Relaxed structures from a DFT study of a free-standing (100) film of 6 cation layers cut from cubic (fluorite, Fm-3m) CeO2; with 2 H2O taken up on each face per 29 Å² cell

They can include metastable forms, forms that only their symmetry keeps from distorting, and reference structures, such as a clean host or a free molecule. Many lattices were held, and may come from another functional. Learned potentials proposed many of the starting structures, and made any amorphous part.

A film (12 Ce, 8 H and 28 O atoms), relaxed in r2SCAN+rVV10:
48
Lattice="5.4268 0 0 0 5.4268 0 0 0 31.9" pbc="T T F"
H 1.439 1.392 6.995
H 1.25 4.105 6.995
H 5.128 2.559 7.749
H 2.988 5.273 7.749
O 1.724 1.002 7.828
O 0.965 3.716 7.829
O 4.482 1.849 7.985
O 3.634 4.563 7.985
Ce 5.394 0.041 9.168
Ce 2.723 2.754 9.168
O 4.01 1.312 10.548
O 1.311 1.398 10.492
O 4.108 4.025 10.549
O 1.38 4.112 10.492
Ce 2.701 0 11.88
Ce 5.419 2.713 11.88
O 1.351 1.353 13.226
O 4.065 1.361 13.243
O 1.345 4.066 13.228
O 4.059 4.075 13.246
Ce 5.418 0 14.593
Ce 2.709 2.713 14.593
O 1.351 1.358 15.944
O 4.065 1.355 15.95
O 1.351 4.072 15.95
O 4.065 4.069 15.956
Ce 2.708 0.002 17.307
Ce 5.422 2.711 17.307
O 1.348 1.353 18.654
O 4.061 1.361 18.657
O 1.355 4.066 18.673
O 4.069 4.074 18.675
Ce 2.709 2.716 20.021
Ce 5.422 5.425 20.021
O 4.109 1.308 21.352
O 1.396 1.406 21.351
O 4.024 4.036 21.409
O 1.31 4.105 21.408
Ce 2.668 0.022 22.732
Ce 5.382 2.693 22.733
O 0.859 0.934 23.916
O 3.572 1.782 23.916
O 1.705 3.692 24.073
O 4.419 4.45 24.073
H 0.149 0.288 24.152
H 2.862 2.427 24.152
H 1.315 3.978 24.905
H 4.028 4.164 24.905

A film (12 Ce, 8 H and 28 O atoms), relaxed in r2SCAN+rVV10:
48
Lattice="5.4268 0 0 0 5.4268 0 0 0 31.6" pbc="T T F"
H 4.091 1.268 6.981
H 1.378 1.451 6.982
H 5.256 3.005 7.732
H 2.543 5.142 7.732
O 3.699 0.98 7.813
O 0.986 1.739 7.813
O 4.546 3.65 7.968
O 1.833 4.497 7.968
Ce 2.739 2.738 9.153
Ce 0.026 5.409 9.153
O 1.384 1.325 10.478
O 4.098 1.395 10.478
O 1.298 4.024 10.535
O 4.012 4.123 10.535
Ce 2.7 0.006 11.866
Ce 5.414 2.714 11.866
O 1.34 1.364 13.215
O 4.054 1.355 13.215
O 1.35 4.077 13.233
O 4.064 4.069 13.233
Ce 5.417 0.001 14.582
Ce 2.703 2.718 14.582
O 1.349 1.358 15.936
O 4.062 1.36 15.936
O 1.347 4.072 15.942
O 4.061 4.073 15.942
Ce 2.706 0.002 17.297
Ce 5.419 2.715 17.297
O 1.351 1.359 18.653
O 4.065 1.357 18.653
O 1.35 4.073 18.655
O 4.063 4.071 18.655
Ce 5.422 0.001 20.012
Ce 2.709 2.714 20.012
O 1.347 1.351 21.37
O 4.061 1.363 21.37
O 1.359 4.065 21.371
O 4.072 4.076 21.371
Ce 2.71 0 22.724
Ce 5.424 2.714 22.724
O 4.249 1.175 24.074
O 1.535 1.538 24.074
O 3.887 3.889 24.075
O 1.174 4.251 24.075
H 0.969 0.972 24.618
H 3.683 1.741 24.619
H 1.74 3.684 24.618
H 4.453 4.456 24.619
